Relaxed structures: Cu(001) on TiO2(100) (rutile structure)

The metal film is strained to fit the substrate, and the learned potential PET-MAD placed it. DFT then relaxed the substrate's upper half and the film's two nearest planes, with the rest of the film rigid.

The substrate's slab alone (48 O and 24 Ti atoms), relaxed in r2SCAN+rVV10:
72
Lattice="0 8.8555 0 -9.1667 0 0 0 0 27.1584" pbc="T T F"
O -7.551 0 5.5
O -2.967 0 5.5
O -7.551 2.952 5.5
O -2.967 2.952 5.5
O -7.551 5.904 5.5
O -2.967 5.904 5.5
Ti -7.053 1.476 6.474
Ti -2.47 1.476 6.474
Ti -7.053 4.428 6.474
Ti -2.47 4.428 6.474
Ti -7.053 7.38 6.474
Ti -2.47 7.38 6.474
O -5.864 -0.001 7.274
O -1.281 -0.001 7.274
O -5.864 2.951 7.274
O -1.281 2.951 7.274
O -5.864 5.903 7.274
O -1.281 5.903 7.274
O -8.244 1.476 7.854
O -3.66 1.476 7.854
O -8.244 4.428 7.854
O -3.66 4.428 7.854
O -8.244 7.38 7.854
O -3.66 7.38 7.854
Ti -4.718 0.001 8.718
Ti -0.134 0.001 8.718
Ti -4.718 2.953 8.718
Ti -0.134 2.953 8.718
Ti -4.718 5.904 8.718
Ti -0.134 5.904 8.718
O -5.48 1.476 9.639
O -0.897 1.476 9.639
O -5.48 4.428 9.639
O -0.897 4.428 9.639
O -5.48 7.38 9.639
O -0.897 7.38 9.639
O -7.781 0 10.172
O -3.198 0 10.172
O -7.781 2.952 10.172
O -3.198 2.952 10.172
O -7.781 5.904 10.172
O -3.198 5.904 10.172
Ti -7.004 1.476 11.079
Ti -2.421 1.476 11.079
Ti -7.004 4.427 11.079
Ti -2.421 4.427 11.079
Ti -7.004 7.379 11.079
Ti -2.421 7.379 11.079
O -5.937 0 11.932
O -1.354 0 11.932
O -5.937 2.952 11.932
O -1.354 2.952 11.932
O -5.937 5.904 11.932
O -1.354 5.904 11.932
O -8.14 1.476 12.531
O -3.557 1.476 12.531
O -8.14 4.428 12.531
O -3.557 4.428 12.531
O -8.14 7.38 12.531
O -3.557 7.38 12.531
Ti -4.754 0 13.32
Ti -0.171 0 13.32
Ti -4.754 2.952 13.32
Ti -0.171 2.952 13.32
Ti -4.754 5.904 13.32
Ti -0.171 5.904 13.32
O -5.258 1.476 14.29
O -0.674 1.476 14.29
O -5.258 4.428 14.29
O -0.674 4.428 14.29
O -5.258 7.38 14.29
O -0.674 7.38 14.29

The strained film alone (52 Cu atoms), relaxed in r2SCAN+rVV10:
52
Lattice="0 8.8555 0 -9.1667 0 0 0 0 27.1584" pbc="T T F"
Cu -5.316 0.49 16.377
Cu -1.79 1.171 16.377
Cu -7.431 1.852 16.377
Cu -3.906 2.533 16.377
Cu -0.38 3.214 16.377
Cu -6.021 3.896 16.377
Cu -2.496 4.577 16.377
Cu -8.136 5.258 16.377
Cu -4.611 5.939 16.377
Cu -1.085 6.62 16.377
Cu -6.726 7.302 16.377
Cu -3.201 7.983 16.377
Cu -8.842 8.664 16.377
Cu -7.079 0.15 18.137
Cu -3.553 0.831 18.137
Cu -0.028 1.512 18.137
Cu -5.669 2.194 18.137
Cu -2.143 2.875 18.137
Cu -7.784 3.556 18.137
Cu -4.259 4.237 18.137
Cu -0.733 4.918 18.137
Cu -6.374 5.6 18.137
Cu -2.848 6.281 18.137
Cu -8.489 6.962 18.137
Cu -4.964 7.643 18.137
Cu -1.438 8.324 18.137
Cu -5.316 0.491 19.969
Cu -1.79 1.173 19.969
Cu -7.431 1.854 19.969
Cu -3.906 2.535 19.969
Cu -0.38 3.216 19.969
Cu -6.021 3.897 19.969
Cu -2.495 4.579 19.969
Cu -8.136 5.26 19.969
Cu -4.611 5.941 19.969
Cu -1.085 6.622 19.969
Cu -6.726 7.303 19.969
Cu -3.201 7.985 19.969
Cu -8.842 8.666 19.969
Cu -7.079 0.151 21.75
Cu -3.553 0.832 21.75
Cu -0.028 1.513 21.75
Cu -5.668 2.194 21.75
Cu -2.143 2.876 21.75
Cu -7.784 3.557 21.75
Cu -4.258 4.238 21.75
Cu -0.733 4.919 21.75
Cu -6.374 5.6 21.75
Cu -2.848 6.282 21.75
Cu -8.489 6.963 21.75
Cu -4.963 7.644 21.75
Cu -1.438 8.325 21.75
